Relaxed structures: F-43m BP(111)B on P63/mmc Al5C3N(0001)

4 cells of BP(111)B on 4 of Al5C3N(0001), with [01-1] along [11-20]; the film is strained by +3.8% and +3.8% in the plane and −0.8% along its normal. The learned potential PET-MAD placed the film on the substrate, for up to three pairs of terminations. DFT then relaxed up to 6 Å on each side of the interface, with the rest of the substrate held and the rest of the film rigid, and the same atoms of each slab alone.

The interface (40 Al, 36 B, 24 C, 8 N and 36 P atoms), relaxed in r2SCAN+rVV10:
144
Lattice="6.6445 0 0 -3.3223 5.7543 0 0 0 56" pbc="T T F"
N -1.659 2.874 6.756
N 1.663 2.874 6.756
N -3.32 5.751 6.756
N 0.002 5.751 6.756
Al 1.663 0.956 6.896
Al 4.985 0.956 6.896
Al 0.001 3.833 6.896
Al 3.324 3.833 6.896
Al 1.662 2.873 8.787
Al 4.985 2.873 8.787
Al 0.001 5.75 8.787
Al 3.324 5.75 8.787
C 1.663 0.955 9.107
C 4.985 0.955 9.107
C 0.002 3.832 9.107
C 3.324 3.832 9.107
Al 1.661 0.959 11.019
Al 4.984 0.959 11.019
Al 0 3.836 11.019
Al 3.322 3.836 11.019
C 0 0 12.009
C 3.322 0 12.009
C -1.661 2.877 12.009
C 1.661 2.877 12.009
Al 0 1.918 13
Al 3.322 1.918 13
Al -1.661 4.795 13
Al 1.661 4.795 13
C 0 1.918 14.916
C 3.322 1.918 14.916
C -1.661 4.795 14.916
C 1.661 4.795 14.916
Al 0 0 15.208
Al 3.322 0 15.208
Al -1.661 2.877 15.208
Al 1.661 2.877 15.208
N 0 0 17.198
N 3.322 0 17.198
Al 0 1.918 17.198
Al 3.322 1.918 17.198
N -1.661 2.877 17.198
N 1.661 2.877 17.198
Al -1.661 4.795 17.198
Al 1.661 4.795 17.198
Al 0 0 19.188
Al 3.322 0 19.188
Al -1.661 2.877 19.188
Al 1.661 2.877 19.188
C 0 1.918 19.48
C 3.322 1.918 19.48
C -1.661 4.795 19.48
C 1.661 4.795 19.48
Al 3.389 1.957 21.347
Al -0.021 1.897 21.424
Al -1.69 4.788 21.424
Al 1.644 4.785 21.394
C 1.661 2.914 22.318
C 0.031 5.736 22.318
C 4.911 2.836 22.445
C 0.033 0.019 22.5
Al 1.878 1.085 23.226
Al -0.072 3.795 23.424
Al 4.853 0.908 23.46
Al 3.212 3.75 23.46
Al 0.318 0.184 24.927
C 1.932 1.116 25.099
C -0.208 3.716 25.289
C 5.083 0.704 25.449
C 3.151 4.05 25.449
Al 1.446 2.842 25.895
Al -0.139 5.587 25.895
Al 4.834 2.791 25.991
B 2.377 5.209 26.306
P 1.233 2.622 28.287
P 4.562 2.634 28.334
P 2.78 5.441 28.258
P -0.435 5.513 28.286
B 1.197 0.692 28.856
B -0.421 3.595 28.947
B 4.523 0.711 28.96
B 2.877 3.561 28.96
P 1.189 0.687 30.86
P 4.536 0.703 30.91
P -0.436 3.585 30.903
P 2.876 3.577 30.909
B -0.449 1.662 31.53
B 2.865 1.654 31.52
B -2.108 4.535 31.53
B 1.217 4.539 31.542
P -0.45 1.658 33.496
P 2.872 1.658 33.496
P -2.111 4.535 33.496
P 1.211 4.535 33.496
B 1.212 2.617 34.126
B 4.534 2.617 34.126
B -0.449 5.495 34.126
B 2.873 5.495 34.126
P 1.211 2.617 36.088
P 4.534 2.617 36.088
P -0.45 5.494 36.088
P 2.872 5.494 36.088
B 1.212 0.699 36.718
B 4.534 0.699 36.718
B -0.449 3.576 36.718
B 2.873 3.576 36.718
P 1.211 0.699 38.68
P 4.534 0.699 38.68
P -0.45 3.576 38.68
P 2.873 3.576 38.68
B -0.449 1.658 39.31
B 2.873 1.658 39.31
B -2.11 4.535 39.31
B 1.212 4.535 39.31
P -0.45 1.658 41.272
P 2.872 1.658 41.272
P -2.111 4.535 41.272
P 1.211 4.535 41.272
B 1.212 2.617 41.902
B 4.534 2.617 41.902
B -0.449 5.495 41.902
B 2.873 5.495 41.902
P 1.211 2.617 43.864
P 4.534 2.617 43.864
P -0.45 5.494 43.864
P 2.872 5.494 43.864
B 1.212 0.699 44.494
B 4.534 0.699 44.494
B -0.449 3.576 44.494
B 2.873 3.576 44.494
P 1.212 0.708 46.458
P 4.534 0.703 46.458
P -0.444 3.576 46.459
P 2.868 3.575 46.457
B -2.111 4.539 47.048
B -0.443 1.663 47.095
B 2.867 1.664 47.097
B 1.214 4.533 47.093
P -0.429 1.675 49.142
P 2.838 1.678 49.144
P -2.115 4.536 49.084
P 1.207 4.513 49.137
B 4.527 2.545 49.3
B -0.39 5.537 49.3
B 2.804 5.536 49.298

The strained slab of F-43m BP(111)B alone (36 B and 36 P atoms), relaxed in r2SCAN+rVV10:
72
Lattice="6.6445 0 0 -3.3223 5.7543 0 0 0 35.84" pbc="T T F"
B 4.536 0.696 7.02
P 1.213 2.614 7.581
P 4.535 2.531 7.793
P -0.378 5.532 7.792
P 2.802 5.532 7.793
B 1.212 0.788 8.35
B -0.368 3.527 8.35
B 2.793 3.526 8.35
B 4.535 0.696 8.734
P 1.211 0.692 10.363
P -0.452 3.574 10.363
P 2.874 3.574 10.363
P 4.534 0.696 10.569
B -2.111 4.531 11.025
B -0.43 1.666 11.055
B 2.852 1.666 11.055
B 1.211 4.509 11.055
P -0.45 1.654 13.015
P 2.872 1.654 13.015
P -2.111 4.531 13.015
P 1.211 4.531 13.015
B 1.212 2.613 13.645
B 4.534 2.613 13.645
B -0.449 5.49 13.645
B 2.873 5.49 13.645
P 1.211 2.613 15.607
P 4.533 2.613 15.607
P -0.45 5.49 15.607
P 2.872 5.49 15.607
B 1.212 0.695 16.237
B 4.534 0.695 16.237
B -0.449 3.572 16.237
B 2.873 3.572 16.237
P 1.211 0.695 18.199
P 4.533 0.695 18.199
P -0.45 3.572 18.199
P 2.872 3.572 18.199
B -0.449 1.654 18.829
B 2.873 1.654 18.829
B -2.11 4.531 18.829
B 1.212 4.531 18.829
P -0.45 1.654 20.791
P 2.872 1.654 20.791
P -2.111 4.531 20.791
P 1.211 4.531 20.791
B 1.212 2.613 21.421
B 4.534 2.613 21.421
B -0.449 5.49 21.421
B 2.873 5.49 21.421
P 1.211 2.613 23.383
P 4.533 2.613 23.383
P -0.45 5.49 23.383
P 2.872 5.49 23.383
B 1.212 0.695 24.013
B 4.534 0.695 24.013
B -0.449 3.572 24.013
B 2.873 3.572 24.013
P 1.212 0.704 25.977
P 4.534 0.699 25.977
P -0.444 3.571 25.978
P 2.867 3.571 25.976
B -0.443 1.659 26.614
B 2.867 1.66 26.616
B -2.111 4.535 26.567
B 1.213 4.528 26.612
P -2.115 4.532 28.603
P -0.43 1.671 28.661
P 2.838 1.674 28.663
P 1.207 4.508 28.656
B 4.527 2.541 28.819
B -0.391 5.532 28.819
B 2.804 5.532 28.817

The interface (40 Al, 36 B, 24 C, 8 N and 36 P atoms), relaxed in r2SCAN+rVV10:
144
Lattice="6.6445 0 0 -3.3223 5.7543 0 0 0 56" pbc="T T F"
Al 1.66 2.876 6.651
Al 4.983 2.876 6.651
Al -0.001 5.753 6.651
Al 3.322 5.753 6.651
C 0 1.917 6.894
C 3.322 1.917 6.894
C -1.662 4.794 6.894
C 1.661 4.794 6.894
Al 0.003 1.916 8.836
Al 3.326 1.916 8.836
Al -1.658 4.793 8.836
Al 1.665 4.793 8.836
C -1.66 2.875 9.843
C 1.662 2.875 9.843
C -3.322 5.753 9.843
C 0.001 5.753 9.843
Al 1.661 0.958 10.827
Al 4.984 0.958 10.827
Al 0 3.835 10.827
Al 3.323 3.835 10.827
C 1.661 0.959 12.741
C 4.983 0.959 12.741
C 0 3.836 12.741
C 3.322 3.836 12.741
Al 0 0 13.033
Al 3.322 0 13.033
Al -1.661 2.877 13.033
Al 1.661 2.877 13.033
N 0 0 15.023
N 3.322 0 15.023
Al 1.661 0.959 15.023
Al 4.983 0.959 15.023
N -1.661 2.877 15.023
N 1.661 2.877 15.023
Al 0 3.836 15.023
Al 3.322 3.836 15.023
Al 0 0 17.014
Al 3.322 0 17.014
Al -1.661 2.877 17.014
Al 1.661 2.877 17.014
C 1.661 0.959 17.306
C 4.983 0.959 17.306
C 0 3.836 17.306
C 3.322 3.836 17.306
Al 1.661 0.959 19.221
Al 4.983 0.959 19.221
Al 0 3.836 19.221
Al 3.322 3.836 19.221
C 0 0 20.213
C 3.322 0 20.213
C -1.661 2.877 20.213
C 1.661 2.877 20.213
Al -0.019 1.899 21.236
Al 3.341 1.899 21.236
Al -1.661 4.812 21.183
Al 1.661 4.818 21.188
C -1.661 4.838 23.053
C 1.661 4.801 23.085
C -0.002 1.926 23.192
C 3.324 1.926 23.192
Al 1.661 2.923 23.275
Al -1.661 2.988 23.465
Al -0.004 5.687 23.515
Al 3.327 5.687 23.514
Al -0.073 1.907 25.271
Al 3.395 1.907 25.271
N -0.005 0.021 25.485
N 3.328 0.021 25.485
N -1.661 2.919 25.475
N 1.661 2.841 25.786
Al -1.661 4.838 25.815
Al 1.661 4.938 25.866
B 1.661 2.339 27.118
P -1.662 4.913 28.303
P 0.114 2.025 28.4
P 3.207 2.027 28.402
P 1.661 4.983 28.36
B -1.661 3.025 28.9
B 0.042 0.109 29.027
B 3.279 0.109 29.027
B 1.659 3.101 29.145
P -1.662 2.984 30.933
P 0.011 0.13 30.987
P 3.312 0.13 30.986
P 1.661 3.035 31.055
B 1.661 1.096 31.632
B 4.984 1.081 31.612
B -0.013 3.972 31.624
B 3.334 3.972 31.624
P 1.662 1.094 33.588
P 4.984 1.094 33.588
P 0.001 3.971 33.588
P 3.323 3.971 33.588
B 0.002 2.053 34.219
B 3.324 2.053 34.219
B -1.66 4.931 34.219
B 1.663 4.931 34.219
P 0.001 2.053 36.18
P 3.323 2.053 36.18
P -1.66 4.93 36.18
P 1.662 4.93 36.18
B 0.002 0.135 36.811
B 3.324 0.135 36.811
B -1.659 3.012 36.811
B 1.663 3.012 36.811
P 0.001 0.135 38.772
P 3.323 0.135 38.772
P -1.66 3.012 38.772
P 1.662 3.012 38.772
B 1.663 1.094 39.403
B 4.985 1.094 39.403
B 0.002 3.971 39.403
B 3.324 3.971 39.403
P 1.662 1.094 41.364
P 4.984 1.094 41.364
P 0.001 3.971 41.364
P 3.323 3.971 41.364
B 0.002 2.053 41.994
B 3.324 2.053 41.994
B -1.66 4.931 41.994
B 1.663 4.931 41.994
P 0.001 2.053 43.956
P 3.323 2.053 43.956
P -1.66 4.93 43.956
P 1.662 4.93 43.956
B 0.002 0.135 44.586
B 3.324 0.135 44.586
B -1.659 3.012 44.586
B 1.663 3.012 44.586
P 3.318 0.134 46.549
P 0.007 0.135 46.551
P -1.66 3.021 46.551
P 1.663 3.016 46.55
B 4.984 1.098 47.141
B 1.664 1.091 47.186
B -0.004 3.977 47.189
B 3.33 3.976 47.188
P 1.658 1.072 49.23
P 4.98 1.095 49.176
P -0.033 3.991 49.236
P 3.344 3.989 49.234
B 0.06 2.095 49.393
B 3.255 2.095 49.391
B 1.656 4.858 49.392

The interface (40 Al, 36 B, 24 C, 8 N and 36 P atoms), relaxed in r2SCAN+rVV10:
144
Lattice="6.6445 0 0 -3.3223 5.7543 0 0 0 57.6" pbc="T T F"
N -1.659 2.874 6.541
N 1.663 2.874 6.541
N -3.32 5.751 6.541
N 0.002 5.751 6.541
Al 1.663 0.956 6.68
Al 4.985 0.956 6.68
Al 0.001 3.833 6.68
Al 3.324 3.833 6.68
Al 1.662 2.873 8.571
Al 4.985 2.873 8.571
Al 0.001 5.75 8.571
Al 3.324 5.75 8.571
C 1.663 0.955 8.891
C 4.985 0.955 8.891
C 0.002 3.832 8.891
C 3.324 3.832 8.891
Al 1.661 0.959 10.803
Al 4.984 0.959 10.803
Al 0 3.836 10.803
Al 3.322 3.836 10.803
C 0 0 11.793
C 3.322 0 11.793
C -1.661 2.877 11.793
C 1.661 2.877 11.793
Al 0 1.918 12.784
Al 3.322 1.918 12.784
Al -1.661 4.795 12.784
Al 1.661 4.795 12.784
C 0 1.918 14.7
C 3.322 1.918 14.7
C -1.661 4.795 14.7
C 1.661 4.795 14.7
Al 0 0 14.992
Al 3.322 0 14.992
Al -1.661 2.877 14.992
Al 1.661 2.877 14.992
N 0 0 16.982
N 3.322 0 16.982
Al 0 1.918 16.982
Al 3.322 1.918 16.982
N -1.661 2.877 16.982
N 1.661 2.877 16.982
Al -1.661 4.795 16.982
Al 1.661 4.795 16.982
Al 0 0 18.973
Al 3.322 0 18.973
Al -1.661 2.877 18.973
Al 1.661 2.877 18.973
C 0 1.918 19.264
C 3.322 1.918 19.264
C -1.661 4.795 19.264
C 1.661 4.795 19.264
Al -0.001 1.915 21.188
Al 3.322 1.918 21.178
Al -1.664 4.797 21.188
Al 1.663 4.797 21.188
C 3.321 0.002 22.165
C 6.644 0 22.175
C 1.662 2.876 22.165
C 4.981 2.876 22.165
Al 1.68 0.971 23.177
Al 4.963 0.97 23.177
Al -0.002 3.837 23.186
Al 3.321 3.813 23.177
C 1.671 0.959 25.108
C 4.981 0.959 25.11
C 0.003 3.833 25.115
C 3.326 3.825 25.109
Al -3.316 5.749 25.373
Al 3.329 0 25.633
Al 1.672 2.869 25.634
Al 4.985 2.869 25.634
P -1.607 2.9 28.121
P 1.622 2.9 28.121
P 0.007 5.695 28.12
B 0.007 3.831 28.886
B 2.289 1.312 29.017
B 4.371 1.312 29.017
B 3.33 3.115 29.018
P 0.008 3.83 30.839
P 1.703 0.974 30.863
P 4.953 0.974 30.863
P 3.33 3.79 30.864
B 0.006 1.916 31.464
B -1.649 4.787 31.464
B 1.664 4.787 31.465
B 3.328 1.913 31.582
P 0.005 1.912 33.468
P 3.327 1.912 33.468
P -1.657 4.789 33.468
P 1.666 4.789 33.468
B -1.656 2.871 34.099
B 1.666 2.871 34.099
B -3.317 5.748 34.099
B 0.005 5.748 34.099
P -1.657 2.871 36.06
P 1.666 2.871 36.06
P -3.318 5.748 36.06
P 0.005 5.748 36.06
B 1.666 0.953 36.691
B 4.989 0.953 36.691
B 0.005 3.83 36.691
B 3.328 3.83 36.691
P 1.666 0.953 38.652
P 4.988 0.953 38.652
P 0.005 3.83 38.652
P 3.327 3.83 38.652
B 0.005 1.912 39.283
B 3.328 1.912 39.283
B -1.656 4.789 39.283
B 1.666 4.789 39.283
P 0.005 1.912 41.244
P 3.327 1.912 41.244
P -1.657 4.789 41.244
P 1.666 4.789 41.244
B -1.656 2.871 41.875
B 1.666 2.871 41.875
B -3.317 5.748 41.875
B 0.005 5.748 41.875
P -1.657 2.871 43.836
P 1.666 2.871 43.836
P -3.318 5.748 43.836
P 0.005 5.748 43.836
B 1.666 0.953 44.467
B 4.989 0.953 44.467
B 0.005 3.83 44.467
B 3.328 3.83 44.467
P 1.684 0.946 46.421
P 4.97 0.946 46.422
P 0.006 3.853 46.422
P 3.327 3.833 46.482
B 0.006 1.915 46.838
B 3.327 1.919 47.12
B -1.658 4.792 47.12
B 1.67 4.792 47.12
P 0.005 1.918 48.7
P 3.327 1.917 49.218
P -1.655 4.797 49.219
P 1.664 4.796 49.218
B 3.326 0 49.417
B 0.004 0.221 49.675
B -1.467 2.767 49.672
B 1.475 2.767 49.674
P 0.006 1.92 51.077

The strained slab of F-43m BP(111)B alone (36 B and 36 P atoms), relaxed in r2SCAN+rVV10:
72
Lattice="6.6445 0 0 -3.3223 5.7543 0 0 0 36" pbc="T T F"
P -1.622 2.89 6.566
P 1.618 2.89 6.566
P -0.002 5.696 6.566
B 2.097 1.201 7.342
B 4.544 1.201 7.342
B 3.32 3.319 7.342
B -0.002 3.825 7.354
P 1.647 0.942 9.228
P 4.992 0.942 9.229
P 3.32 3.838 9.228
P -0.002 3.826 9.262
B -0.003 1.912 9.866
B 3.319 1.907 9.87
B -1.659 4.783 9.866
B 1.655 4.782 9.866
P -0.001 1.908 11.836
P 3.321 1.908 11.836
P -1.663 4.785 11.836
P 1.66 4.785 11.836
B 1.661 2.867 12.466
B 4.983 2.867 12.466
B -0.001 5.744 12.466
B 3.322 5.744 12.466
P 1.66 2.867 14.428
P 4.982 2.867 14.428
P -0.001 5.744 14.428
P 3.321 5.744 14.428
B 1.661 0.949 15.058
B 4.983 0.949 15.058
B -0.001 3.826 15.058
B 3.322 3.826 15.058
P 1.66 0.949 17.02
P 4.982 0.949 17.02
P -0.001 3.826 17.02
P 3.321 3.826 17.02
B -0.001 1.908 17.65
B 3.322 1.908 17.65
B -1.662 4.785 17.65
B 1.661 4.785 17.65
P -0.001 1.908 19.612
P 3.321 1.908 19.612
P -1.663 4.785 19.612
P 1.66 4.785 19.612
B 1.661 2.867 20.242
B 4.983 2.867 20.242
B -0.001 5.744 20.242
B 3.322 5.744 20.242
P 1.66 2.867 22.204
P 4.982 2.867 22.204
P -0.001 5.744 22.204
P 3.321 5.744 22.204
B 1.661 0.949 22.834
B 4.983 0.949 22.834
B -0.001 3.826 22.834
B 3.322 3.826 22.834
P 1.678 0.942 24.788
P 4.964 0.942 24.79
P 0 3.849 24.789
P 3.321 3.83 24.849
B 0 1.911 25.205
B 3.321 1.915 25.487
B -1.664 4.788 25.487
B 1.664 4.789 25.487
P -0.001 1.914 27.067
P 3.321 1.914 27.585
P -1.661 4.793 27.586
P 1.658 4.792 27.585
B -0.002 5.751 27.784
B -0.002 0.217 28.042
B -1.472 2.764 28.04
B 1.47 2.763 28.041
P 0 1.916 29.445
